Relaxed structures: amorphous Ge44Al25Zr20Si11 oxide

A learned potential made each cell by melting and quenching, and DFT then relaxed it at 0 K.

A cell of the glass, with its volume free (Al8Ge15O64Si4Zr7), relaxed in r2SCAN+rVV10:
98
Lattice="10.708 0 0 0 10.708 0 0 0 10.708" pbc="T T T"
Ge 5.771 1.037 0.247
O 4.223 1.798 0.16
O 9.998 2.532 0.22
O 7.293 2.178 0.283
Ge 1.549 4.821 0.343
O 8.155 4.619 0.635
O 8.027 9.567 0.804
Si 8.937 6.005 1.111
O 2.183 6.142 1.279
Si 7.248 3.513 1.361
O 1.264 8.672 1.492
O 1.446 3.496 1.615
O 5.698 3.631 1.622
O 10.376 5.855 1.813
O 6.054 0.35 1.86
Zr 3.63 3.378 1.887
Zr 0.043 2.064 2.032
O 7.831 6.781 1.972
O 1.385 0.629 2.188
Al 1.033 7.025 2.309
O 9.601 0.208 2.397
Ge 7.913 10.309 2.355
Al 0.308 9.796 2.596
O 8.13 3.114 2.694
O 5.064 7.851 3.034
O 3.553 1.743 3.183
O 10.41 8.096 3.179
O 3.777 4.504 3.396
Zr 6.85 7.118 3.622
O 7.82 9.051 3.641
O 3.594 10.033 3.597
O 2.374 7.532 3.722
Zr 5.284 0.813 3.797
O 7.458 0.773 3.835
Si 3.775 8.413 3.774
Al 2.238 0.562 3.854
O 0.223 2.534 3.95
O 6.69 5.151 4.125
O 0.909 10.11 4.208
Ge 7.409 3.569 4.27
O 5.844 2.753 4.491
Si 9.993 7.655 4.701
O 8.717 6.679 4.768
Al 4.494 4.032 4.91
O 5.776 10.062 5.061
O 0.519 6.779 5.258
O 3.929 8.167 5.419
Zr 7.944 10.24 5.437
Ge 10.188 2.475 5.506
O 8.718 3.488 5.455
O 9.676 8.997 5.635
O 3.642 2.732 5.721
Ge 2.096 7.436 5.717
O 6.62 7.642 5.717
O 9.657 0.788 5.76
O 1.914 0.852 5.812
O 4.321 5.433 5.937
Al 0.412 10.261 5.921
Ge 5.41 8.791 6.384
O 1.723 9.01 6.428
O 6.601 4.436 6.648
O 0.599 3.058 6.715
Zr 7.908 6.073 6.681
Ge 2.293 2.425 6.773
O 6.96 1.528 6.878
O 2.251 6.513 7.204
O 6.867 9.728 7.213
O 4.457 10.679 7.165
Ge 3.562 5.409 7.486
O 9.568 6.156 7.628
Ge 6.724 3.11 7.689
O 0.412 10.487 7.78
Ge 5.975 0.444 7.919
O 4.593 8.265 7.898
Zr 2.627 10.174 7.902
O 2.924 3.836 7.965
O 7.008 6.782 8.245
O 2.629 1.518 8.37
O 5.345 2.451 8.606
O 8.09 3.565 8.718
O 8.811 0.951 8.841
O 8.801 8.927 8.907
O 4.489 5.755 8.956
Ge 5.505 7.189 9.006
Ge 9.872 10.257 9.004
Al 10.328 6.484 9.155
Al 3.628 2.765 9.325
O 0.782 7.769 9.401
O 6.136 0 9.618
Ge 8.765 2.379 9.794
O 0.379 5.02 9.813
O 2.768 9.624 9.777
Al 7.864 8.324 10.29
O 9.039 6.887 10.435
O 6.143 7.897 10.43
Ge 1.302 8.993 10.479
O 0.113 10.324 10.488
O 3.081 3.967 10.554

A cell of the glass, with its volume free (Al8Ge15O64Si4Zr7), relaxed in r2SCAN+rVV10:
98
Lattice="11.1762 0 0 0 11.1762 0 0 0 11.1762" pbc="T T T"
Al 2.332 0.397 0.077
Al 6.156 8.075 0.184
O 9.626 2.115 0.272
Al 7.797 2.18 0.35
Ge 10.688 0.744 0.485
O 7.139 9.534 0.498
O 1.28 3.756 0.603
O 7.547 5.409 0.605
O 3.334 5.673 0.573
Ge 3.049 3.949 0.827
Ge 0.148 5.083 0.874
O 9.645 10.58 0.973
O 3.766 0.459 1.065
O 1.033 0.73 1.203
O 6.705 1.084 1.151
O 2.772 8.293 1.157
Zr 5.435 10.84 1.321
Ge 2.553 6.697 1.749
O 5.853 7.402 1.743
O 9.878 4.695 1.779
O 0.841 6.357 1.85
O 7.786 3.143 1.937
Si 8.26 4.722 1.875
O 3.421 3.538 2.501
O 5.287 9.76 3.196
O 7.761 5.447 3.261
O 3.14 6.115 3.319
Ge 6.224 8.105 3.256
O 8.091 0.439 3.421
Al 7.494 2.058 3.387
O 7.867 8.673 3.461
O 0.951 3.844 3.759
O 5.865 2.28 3.9
Ge 2.654 4.286 3.919
O 2.836 8.74 4.162
O 3.64 0.506 4.386
Ge 8.21 10.179 4.365
O 8.548 3.072 4.501
Ge 3.993 10.002 4.508
O 5.467 7.268 4.573
Ge 8.002 4.736 4.867
O 10.8 1.287 5.039
Ge 4.659 1.826 5.03
Zr 10.758 3.246 5.017
O 9.793 10.027 5.067
O 3.48 3.163 5.2
Zr 3.527 7.142 5.173
O 2.46 5.345 5.446
O 9.628 5.194 5.46
O 0.286 7.562 5.566
O 7.026 10.177 5.63
Si 10.738 11.088 5.857
O 6.718 4.913 5.969
O 4.502 9.3 6.048
O 1.03 10.337 5.979
Al 10.235 6.622 6.36
O 5.341 1.217 6.512
O 0.658 3.305 6.633
Al 6.13 9.091 6.64
Ge 0.943 8.716 6.671
O 9.052 7.727 6.986
O 2.506 7.882 6.993
Zr 2.42 4.045 7.079
O 4.24 6.121 7.119
Al 5.975 5.766 7.294
O 6.45 7.473 7.26
O 10.209 0.136 7.412
O 8.072 1.915 7.684
O 10.988 5.986 7.787
Zr 6.54 0.705 7.994
O 3.778 3 8.012
O 6.759 9.812 8.179
Ge 3.031 6.78 8.309
O 0.397 8.927 8.304
O 2.202 5.322 8.637
Zr 7.993 8.001 8.552
O 6.128 4.969 8.826
Al 10.619 10.263 8.776
O 10.366 3.726 8.988
Zr 9.419 2.04 9.089
Si 10.355 5.336 9.083
O 8.758 5.868 9.111
O 5.298 1.143 9.475
Ge 3.926 2.227 9.56
O 9.194 9.43 9.583
O 3.435 7.69 9.7
O 10.796 0.471 9.858
O 2.396 1.539 9.949
Ge 7.363 5.115 10.031
O 7.952 0.677 10.063
O 6.853 7.171 10.083
O 7.82 3.33 10.169
O 10.94 5.824 10.515
O 2.27 10.014 10.462
O 4.256 3.293 10.942
Si 3.229 8.822 10.852
Ge 8.438 10.37 10.91
O 4.803 9.25 11.113

A cell of the glass, with its volume free (Al10Ge15O65Si3Zr7), relaxed in r2SCAN+rVV10:
100
Lattice="10.8733 0 0 0 10.8733 0 0 0 10.8733" pbc="T T T"
Ge 2.295 3.437 0.074
Ge 7.236 9.625 0.265
O 6.736 0.445 0.38
O 5.618 8.832 0.4
O 0.651 3.176 0.472
O 7.267 6.222 0.621
O 8.919 2.38 0.798
O 1.146 6.558 0.847
Ge 6.475 4.647 1.057
Ge 7.889 1.224 1.415
Ge 10.483 7.175 1.392
Ge 2.57 10.614 1.411
O 0.856 0.189 1.485
O 3.057 3.823 1.693
O 5.168 5.603 1.704
O 7.745 8.798 1.712
Zr 3.127 6.074 1.802
O 3.6 1.017 1.977
O 10.612 8.771 2.063
O 7.412 3.967 2.333
Zr 6.271 7.531 2.303
O 2.806 9.175 2.33
O 9.16 0.215 2.421
O 9.811 6.025 2.481
Si 10.643 10.328 2.464
Ge 3.535 2.539 2.812
O 6.914 1.231 2.894
O 4.266 7.369 2.921
O 2.034 6.058 3.41
O 5.03 3.013 3.466
O 7.506 6.661 3.538
Si 9.006 6.164 3.904
Ge 3.781 8.889 3.867
O 5.587 9.115 3.911
O 0.108 10.502 4.047
Ge 7.995 0.431 4.067
O 2.327 2.677 4.081
Zr 6.878 3.373 4.138
O 8.164 9.585 4.457
O 9.003 4.647 4.63
O 3.001 10.374 4.616
O 8.538 1.952 4.753
O 9.703 7.215 4.897
O 6.208 4.908 5.041
Al 2.514 6.305 5.032
O 3.327 7.873 5.341
Ge 1.397 10.491 5.271
Al 6.475 9.493 5.434
O 6.78 0.414 5.544
O 3.556 4.897 5.476
Ge 3.064 3.143 5.596
O 4.352 2.005 5.896
Zr 9.364 8.848 6.007
O 0.737 9.012 6.04
O 1.423 1.084 6.174
Si 9.251 4.095 6.187
Al 5.12 5.242 6.308
O 1.375 6.34 6.383
O 4.986 9.845 6.431
O 10.097 2.658 6.499
O 7.76 3.565 6.629
O 7.375 8.424 6.642
O 1.809 3.55 6.773
O 9.379 10.721 6.758
Zr 8.23 1.405 6.913
O 5.163 6.895 6.871
Ge 4.874 0.714 7.003
O 9.956 5.23 7.031
Al 4.116 8.378 7.095
Ge 0.726 2.183 7.433
Ge 1.096 7.82 7.436
O 5.081 4.095 7.619
Al 0.746 5.041 7.584
O 6.262 1.448 7.852
Al 6.49 7.469 7.989
O 10.289 8.336 7.999
O 2.601 8.456 8.027
O 3.595 0.364 8.087
Zr 6.634 3.552 8.596
O 6.993 5.722 8.625
O 0.466 3.619 8.652
O 1.019 6.425 8.744
O 5.117 8.505 8.684
O 0.888 1.076 8.824
O 8.533 2.276 8.769
O 7.798 7.875 9.223
Al 2.56 0.741 9.375
Al 9.379 8.645 9.469
O 9.104 4.8 10.012
Ge 8.147 6.236 9.962
Zr 9.936 3.042 10.102
O 3.121 2.132 10.228
Al 2.002 6.502 10.15
Al 4.221 8.788 10.178
O 8.748 10.036 10.252
O 2.818 4.999 10.39
O 6.23 3.631 10.567
O 2.998 10.243 10.561
O 9.687 7.343 10.673
O 3.303 7.457 10.804

A cell of the glass, with its volume free (Al8Ge15O64Si4Zr7), relaxed in r2SCAN+rVV10:
98
Lattice="10.7481 0 0 0 10.7481 0 0 0 10.7481" pbc="T T T"
O 2.692 7.952 0.008
O 0.857 1.591 0.154
O 6.173 3.097 0.204
Ge 0.982 7.817 0.532
Ge 7.058 4.703 0.637
O 8.604 5.861 0.858
O 6.012 8.268 0.92
O 0.532 9.459 0.864
O 7.66 10.173 1.144
Zr 7.425 1.481 1.192
O 3.128 2.825 1.306
Zr 2.125 4.591 1.315
Zr 4.093 8.997 1.339
O 5.49 0.832 1.359
O 8.199 3.501 1.468
O 0.308 4.011 1.63
O 5.887 5.528 1.639
O 2.979 0.06 1.736
Zr 0.79 0.436 1.687
Ge 4.03 1.527 1.9
O 1.035 6.637 1.875
Al 9.518 4.687 1.954
O 9.538 0.935 2.15
Al 7.057 8.875 2.212
O 3.458 5.269 2.767
O 3.114 8.135 2.752
Si 5.044 5.01 2.945
O 8.488 8.284 2.937
O 5.386 3.436 3.062
O 5.539 9.187 3.139
Al 1.645 7.461 3.34
O 7.191 1.306 3.423
O 0.454 8.777 3.467
O 9.257 5.169 3.575
O 1.488 1.144 3.708
O 4.263 1.373 3.738
Ge 8.885 0.978 3.804
Si 9.665 8.704 3.931
Al 5.922 2.356 4.308
O 9.788 2.374 4.35
O 5.689 5.785 4.253
Si 2.909 0.838 4.5
O 9.253 10.199 4.56
Al 9.075 3.971 4.734
Ge 4.892 9.38 4.749
O 3.183 9.994 4.721
O 7.362 3.424 4.924
O 0.879 3.933 4.926
O 1.815 6.786 5
Al 0.745 2.181 5.076
O 9.699 7.659 5.192
O 5.98 10.48 5.458
O 4.443 7.84 5.582
O 2.629 1.822 5.749
Ge 5.754 6.627 5.745
Ge 1.685 5.196 5.799
O 7.03 7.854 5.877
O 5.451 2.488 6.097
O 0.105 1.171 6.306
O 3.246 4.673 6.38
O 7.956 1.192 6.491
O 9.072 4.015 6.53
Ge 8.662 7.88 6.532
Zr 2.374 8.443 6.533
Ge 7.266 2.797 6.59
O 0.587 9.224 6.768
Al 7.065 10.472 6.806
O 6.072 5.604 7.114
O 8.683 9.584 7.144
O 0.71 5.437 7.236
O 3.628 9.859 7.184
Ge 10.317 10.565 7.173
Zr 3.62 2.931 7.291
Ge 9.84 5.076 7.675
O 8.967 6.659 7.704
O 2.434 7.281 7.981
O 6.137 9.983 8.185
O 1.975 2.498 8.331
O 7.288 3.142 8.285
O 4.69 1.481 8.629
O 4.891 3.935 8.719
Si 5.639 5.413 8.705
Ge 4.195 10.463 8.696
O 10.499 0.366 8.823
O 4.731 6.618 9.182
Ge 1.298 1.164 9.26
Ge 6.087 2.377 9.331
O 9.558 4.903 9.369
O 2.542 10.714 9.407
Al 3.037 6.695 9.495
O 6.932 5.383 9.719
O 8.077 7.986 9.749
O 7.133 0.977 9.942
Ge 9.053 6.549 9.985
O 10.696 7.231 10.032
Zr 6.825 9.465 10.104
O 4.734 9.672 10.158
O 2.397 5.305 10.294

A cell of the glass, with its volume free (Al8Ge15O64Si4Zr7), relaxed in r2SCAN+rVV10:
98
Lattice="10.5488 0 0 0 10.5488 0 0 0 10.5488" pbc="T T T"
O 2.492 5.057 0.136
O 4.477 6.905 0.34
O 7.197 7.836 0.294
O 1.51 0.497 0.415
Ge 1.626 3.601 0.365
O 7.943 4.897 0.394
Si 3.052 0.084 0.498
O 3.349 9.063 0.515
O 6.727 2.524 0.62
O 10.433 3.666 0.557
Al 8.282 6.612 0.899
O 9.174 0.128 1.239
Zr 6.254 4.177 1.551
O 1.342 7.21 1.573
O 5.577 9.192 1.646
Zr 7.73 9.432 1.601
O 9.257 7.872 1.691
O 3.713 0.796 1.817
O 2.184 2.957 1.924
Zr 3.241 7.141 2.049
O 4.42 5.112 2.159
O 6.715 0.732 2.491
O 7.15 6.07 2.459
Si 10.534 7.21 2.461
Ge 5.091 0.056 2.593
O 9.99 5.668 2.586
O 5.267 2.838 2.991
O 1.056 0.187 3.052
Ge 1.411 1.831 3.08
O 7.737 3.451 3.113
O 2.714 8.617 3.451
O 0.007 2.702 3.643
O 4.909 7.531 3.612
O 7.661 8.811 3.598
Al 6.75 2.092 3.724
O 2.451 5.689 3.721
Zr 3.927 4.096 3.781
Zr 9.438 4.246 3.819
Ge 6.377 6.673 3.934
O 0.173 7.943 3.862
Al 1.175 9.351 4.109
O 4.745 10.338 4.262
O 2.544 2.32 4.414
O 5.583 5.115 4.585
Al 4.039 8.778 4.572
O 7.388 0.846 4.86
Ge 8.196 9.828 4.909
O 0.257 5.322 5.329
Si 1.863 5.735 5.263
O 9.883 10.041 5.3
O 6.272 2.867 5.527
O 7.276 6.581 5.5
O 8.57 4.287 5.75
O 2.697 4.371 5.834
O 1.736 9.692 5.757
Al 6.764 4.632 5.896
O 2.326 7.052 5.983
Ge 1.94 2.75 6.065
O 4.429 8.358 6.207
O 7.286 9.114 6.25
Ge 6.821 1.509 6.555
O 0.318 2.975 6.688
Ge 0.364 9.605 6.847
O 8.45 1.403 7.023
O 2.677 1.501 7.031
Ge 9.832 4.956 6.955
Ge 7.824 7.564 7.064
O 5.607 0.451 7.152
O 9.667 8.241 7.247
Al 5.572 9.262 7.243
O 6.179 4.799 7.506
Ge 3.142 7.772 7.477
O 8.575 6.102 7.679
Al 9.786 1.999 7.89
O 0.579 5.801 7.923
O 0.174 0.401 8.026
O 1.486 8.408 8.077
O 6.527 8.017 8.212
O 4.111 3.333 8.251
O 3.595 6.31 8.294
O 9.381 3.793 8.406
O 4.212 8.978 8.49
O 6.573 2.456 8.564
Si 5.625 3.806 8.601
Ge 3.128 1.958 8.658
Ge 10.543 7.336 8.685
O 1.68 2.664 9.403
O 9.036 1.574 9.573
O 3.826 0.831 9.77
Al 3.894 5.631 9.833
O 10.126 8.691 9.761
Ge 7.283 1.477 9.925
O 5.345 4.546 10.045
Ge 9.412 4.56 10.005
O 9.763 6.29 10.109
O 6.813 10.37 10.138
Zr 5.363 8.575 10.173
Zr 10.325 10.546 10.207

A cell of the glass, with its volume free (Al10Ge16O67Si4Zr6), relaxed in r2SCAN+rVV10:
103
Lattice="11.0572 0 0 0 11.0572 0 0 0 11.0572" pbc="T T T"
O 2.4 4.745 0.131
O 0.298 3.003 0.152
O 6.654 5.398 0.151
Ge 2.158 6.456 0.275
Al 4.376 8.806 0.269
Si 1.912 3.204 0.389
O 10.275 5.561 0.367
O 4.076 10.664 0.537
Ge 7.408 7.534 0.64
O 8.103 9.238 0.73
O 7.972 3.376 1.166
O 5.824 8.081 1.16
O 9.276 0.823 1.289
Ge 6.54 4.309 1.511
O 4.878 3.77 1.744
O 1.446 6.837 1.828
O 2.077 2.902 1.987
O 8.184 6.709 2.009
Zr 10.35 6.414 2.121
O 3.684 8.806 2.101
Ge 8.404 2.011 2.172
O 10.482 8.358 2.309
Zr 9.684 10.156 2.281
Al 3.947 10.599 2.35
O 6.824 1.447 2.715
O 4.555 6.427 2.805
Al 5.264 8.23 2.986
Ge 4.285 4.719 3.104
O 5.512 10.084 3.109
Ge 1.358 3.894 3.209
O 6.739 4.83 3.228
O 10.953 4.754 3.166
O 3.364 0.739 3.391
O 2.579 5.146 3.392
O 9.321 2.621 3.526
Zr 2.596 7.537 3.512
O 10.865 0.029 3.641
O 8.206 10.113 3.551
Ge 6.789 0.038 3.785
Ge 7.622 6.265 3.815
O 1.87 9.306 3.98
O 6.603 7.669 4.083
O 9.324 6.379 4.214
O 4.159 3.482 4.433
Al 3.086 1.953 4.505
O 1.398 2.712 4.534
O 4.259 8.092 4.638
Ge 0.59 10.096 4.834
O 1.569 6.794 5.121
Zr 10.215 2.68 5.241
O 6.613 0.639 5.39
Al 5.467 7.094 5.506
O 6.939 5.866 5.619
O 10.676 8.839 5.554
Zr 10.574 6.895 5.797
O 4.242 5.831 5.935
O 1.237 0.11 6.109
O 9.46 1.123 6.051
O 10.73 4.628 6.135
O 3.661 1.961 6.244
O 8.163 3.267 6.18
Al 4.085 3.979 6.184
Al 7.773 1.457 6.411
Al 2.606 6.342 6.498
Ge 7.024 4.475 6.749
O 2.494 4.532 6.926
O 5.558 3.605 6.974
O 4.31 10.205 6.97
O 0.645 2.452 7.069
O 5.831 7.88 7.133
O 9.27 7.074 7.255
Ge 0.808 4.205 7.412
O 0.975 6.526 7.446
Ge 4.036 0.787 7.492
Si 1.01 0.926 7.484
O 3.073 7.72 7.791
O 7.093 1.268 7.959
Ge 4.559 8.789 7.99
Zr 7.708 7.557 8.237
O 2.453 0.783 8.31
O 7.162 5.364 8.287
O 0.617 9.192 8.512
O 10.997 0.524 8.611
Ge 1.416 7.686 8.68
O 8.011 9.461 8.756
O 4.789 0.947 9.126
O 0.587 4.484 9.076
Si 6.425 1.472 9.38
O 8.942 3.836 9.596
O 5.015 9.073 9.61
Si 0.34 10.377 9.637
Al 7.312 4.419 9.824
O 6.323 2.979 9.893
O 8.014 7.133 10.126
O 0.942 7.066 10.199
Ge 10.424 4.206 10.336
Ge 8.311 10.21 10.3
Al 3.143 0.539 10.356
O 7.185 0.495 10.458
O 1.682 10.58 10.483
O 10.091 10.166 10.571
O 2.828 2.186 10.668
O 3.485 7.387 10.792
